Relaxed surfaces of CoZn3 (P63/mmc)

Miller indices refer to the conventional cell with roughly a = 5.2 Å, c = 4.2 Å. A slab's termination, or an adsorbate's site, needn't be the most stable one. Unless it was free, the lattice is the bulk crystal's, which may come from another functional.

A (0001) slab (8 Co and 24 Zn atoms), relaxed in r2SCAN+rVV10:
32
Lattice="5.2489 0 0 -2.6244 4.5456 0 0 0 28.8793" pbc="T T F"
Zn 1.293 0.746 6.892
Zn 3.956 0.746 6.892
Zn 2.624 3.053 6.892
Co 0 3.03 7.179
Co 2.624 1.515 8.97
Zn 0 1.533 9.18
Zn -1.297 3.779 9.18
Zn 1.297 3.779 9.18
Zn 1.344 0.776 11.241
Zn 3.905 0.776 11.241
Zn 2.624 2.994 11.241
Co 0 3.03 11.365
Co 2.624 1.515 13.305
Zn 0 1.543 13.399
Zn -1.288 3.774 13.399
Zn 1.288 3.774 13.399
Zn 1.337 0.772 15.481
Zn 3.912 0.772 15.481
Zn 2.624 3.002 15.481
Co 0 3.03 15.574
Co 2.624 1.515 17.515
Zn 0 1.552 17.639
Zn -1.28 3.77 17.639
Zn 1.28 3.77 17.639
Zn 1.327 0.766 19.699
Zn 3.922 0.766 19.699
Zn 2.624 3.013 19.699
Co 0 3.03 19.909
Co 2.624 1.515 21.7
Zn 0 1.493 21.987
Zn -1.332 3.799 21.987
Zn 1.332 3.799 21.987

A (10-10) slab (12 Co and 36 Zn atoms), relaxed in r2SCAN+rVV10:
48
Lattice="5.2489 0 0 0 8.4664 0 0 0 26.1116" pbc="T T F"
Zn 1.36 3.253 7.079
Zn 3.889 3.253 7.079
Zn 1.36 7.486 7.079
Zn 3.889 7.486 7.079
Zn 0 1.113 7.563
Zn 0 5.347 7.563
Co 2.624 1.143 7.837
Co 2.624 5.377 7.837
Co 0 3.107 9.301
Zn 2.624 3.196 9.307
Co 0 7.34 9.301
Zn 2.624 7.429 9.307
Zn 1.266 1.046 9.979
Zn 3.983 1.046 9.979
Zn 1.266 5.279 9.979
Zn 3.983 5.279 9.979
Zn 1.282 3.211 11.582
Zn 3.967 3.211 11.582
Zn 1.282 7.444 11.582
Zn 3.967 7.444 11.582
Zn 2.624 1.053 12.309
Co 0 1.151 12.273
Zn 2.624 5.286 12.309
Co 0 5.384 12.273
Co 2.624 3.083 13.839
Zn 0 3.18 13.803
Co 2.624 7.316 13.839
Zn 0 7.413 13.803
Zn 1.342 1.022 14.53
Zn 3.906 1.022 14.53
Zn 1.342 5.255 14.53
Zn 3.906 5.255 14.53
Zn 1.359 3.188 16.132
Zn 3.89 3.188 16.132
Zn 1.359 7.421 16.132
Zn 3.89 7.421 16.132
Zn 0 1.037 16.805
Co 2.624 1.126 16.811
Zn 0 5.27 16.805
Co 2.624 5.359 16.811
Co 0 3.09 18.275
Co 0 7.323 18.275
Zn 2.624 3.12 18.548
Zn 2.624 7.353 18.548
Zn 1.264 0.98 19.032
Zn 3.985 0.98 19.032
Zn 1.264 5.214 19.032
Zn 3.985 5.214 19.032

A (11-20) slab (16 Co and 48 Zn atoms), relaxed in r2SCAN+rVV10:
64
Lattice="8.4664 0 0 0 9.0913 0 0 0 24.4656" pbc="T T F"
Zn 3.176 0.686 7.136
Zn 7.409 0.686 7.136
Zn 1.058 8.405 7.136
Zn 5.291 8.405 7.136
Zn 3.151 2.904 8.267
Zn 7.385 2.904 8.267
Zn 1.082 6.187 8.267
Zn 5.315 6.187 8.267
Co 1.06 1.423 8.449
Co 5.293 1.423 8.449
Co 3.174 7.668 8.449
Co 7.407 7.668 8.449
Zn 1.032 3.776 9.417
Zn 5.266 3.776 9.417
Zn 3.201 5.315 9.417
Zn 7.434 5.315 9.417
Zn 3.167 0.766 9.725
Zn 7.401 0.766 9.725
Zn 1.066 8.325 9.725
Zn 5.299 8.325 9.725
Co 3.078 3.044 10.862
Co 7.311 3.044 10.862
Co 1.155 6.047 10.862
Co 5.388 6.047 10.862
Zn 1.015 1.586 10.995
Zn 5.249 1.586 10.995
Zn 3.218 7.505 10.995
Zn 7.451 7.505 10.995
Zn 1.041 3.812 12.102
Zn 5.274 3.812 12.102
Zn 3.192 5.279 12.102
Zn 7.425 5.279 12.102
Zn 3.192 0.733 12.363
Zn 7.425 0.733 12.363
Zn 1.041 8.358 12.363
Zn 5.274 8.358 12.363
Zn 3.218 2.959 13.471
Zn 7.451 2.959 13.471
Zn 1.015 6.132 13.471
Zn 5.249 6.132 13.471
Co 1.155 1.502 13.603
Co 5.388 1.502 13.603
Co 3.078 7.59 13.603
Co 7.311 7.59 13.603
Zn 1.066 3.78 14.741
Zn 5.299 3.78 14.741
Zn 3.167 5.312 14.741
Zn 7.401 5.312 14.741
Zn 3.201 0.77 15.049
Zn 7.434 0.77 15.049
Zn 1.032 8.322 15.049
Zn 5.266 8.322 15.049
Co 3.174 3.122 16.017
Co 7.407 3.122 16.017
Co 1.06 5.969 16.017
Co 5.293 5.969 16.017
Zn 1.082 1.641 16.199
Zn 5.315 1.641 16.199
Zn 3.151 7.45 16.199
Zn 7.385 7.45 16.199
Zn 1.058 3.86 17.33
Zn 5.291 3.86 17.33
Zn 3.176 5.232 17.33
Zn 7.409 5.232 17.33

A (21-30) slab (24 Co and 72 Zn atoms), relaxed in r2SCAN+rVV10:
96
Lattice="8.4664 0 0 0 13.8872 0 0 0 25.4285" pbc="T T F"
Zn 3.212 9.952 7.212
Zn 7.445 9.952 7.212
Zn 1.086 8.605 7.438
Zn 5.319 8.605 7.438
Zn 3.187 12.331 7.95
Zn 7.42 12.331 7.95
Co 1.098 10.903 8.36
Co 5.332 10.903 8.36
Zn 3.206 0.951 8.767
Zn 7.44 0.951 8.767
Zn 1.099 6.608 8.917
Zn 5.332 6.608 8.917
Co 3.189 8.093 8.874
Co 7.422 8.093 8.874
Zn 1.068 13.417 8.855
Zn 5.301 13.417 8.855
Zn 3.208 3.326 9.509
Zn 7.441 3.326 9.509
Zn 3.191 10.478 9.739
Zn 7.424 10.478 9.739
Co 1.113 1.9 9.889
Co 5.346 1.9 9.889
Zn 1.081 8.965 9.994
Zn 5.314 8.965 9.994
Zn 3.222 5.928 10.202
Zn 7.456 5.928 10.202
Zn 1.07 4.415 10.436
Zn 5.303 4.415 10.436
Co 3.096 12.894 10.517
Co 7.329 12.894 10.517
Zn 1.035 11.497 10.825
Zn 5.268 11.497 10.825
Zn 3.167 1.454 11.296
Zn 7.4 1.454 11.296
Zn 3.225 8.391 11.4
Zn 7.458 8.391 11.4
Co 1.156 6.912 11.473
Co 5.389 6.912 11.473
Zn 1.032 13.87 11.551
Zn 5.265 13.87 11.551
Co 3.082 3.943 12.025
Co 7.315 3.943 12.025
Zn 1.017 2.543 12.347
Zn 5.251 2.543 12.347
Zn 3.205 10.941 12.349
Zn 7.439 10.941 12.349
Zn 1.051 9.49 12.589
Zn 5.284 9.49 12.589
Zn 3.182 6.381 12.839
Zn 7.416 6.381 12.839
Zn 1.028 4.93 13.079
Zn 5.261 4.93 13.079
Zn 3.216 13.328 13.081
Zn 7.449 13.328 13.081
Co 1.152 11.928 13.403
Co 5.385 11.928 13.403
Zn 3.201 2.001 13.878
Zn 7.434 2.001 13.878
Zn 1.008 7.48 14.028
Zn 5.242 7.48 14.028
Co 3.077 8.959 13.955
Co 7.31 8.959 13.955
Zn 1.066 0.53 14.132
Zn 5.299 0.53 14.132
Zn 3.198 4.374 14.604
Zn 7.432 4.374 14.604
Co 1.138 2.977 14.912
Co 5.371 2.977 14.912
Zn 3.163 11.456 14.993
Zn 7.396 11.456 14.993
Zn 1.011 9.943 15.226
Zn 5.244 9.943 15.226
Zn 3.152 6.906 15.434
Zn 7.385 6.906 15.434
Co 3.12 0.084 15.54
Co 7.353 0.084 15.54
Zn 1.042 5.394 15.689
Zn 5.275 5.394 15.689
Zn 1.025 12.545 15.92
Zn 5.258 12.545 15.92
Zn 3.134 9.263 16.512
Zn 7.367 9.263 16.512
Zn 3.165 2.454 16.574
Zn 7.399 2.454 16.574
Co 1.044 7.778 16.554
Co 5.278 7.778 16.554
Zn 1.027 1.033 16.661
Zn 5.26 1.033 16.661
Co 3.135 4.968 17.069
Co 7.368 4.968 17.069
Zn 1.046 3.54 17.479
Zn 5.28 3.54 17.479
Zn 3.147 7.266 17.991
Zn 7.381 7.266 17.991
Zn 1.021 5.919 18.216
Zn 5.255 5.919 18.216
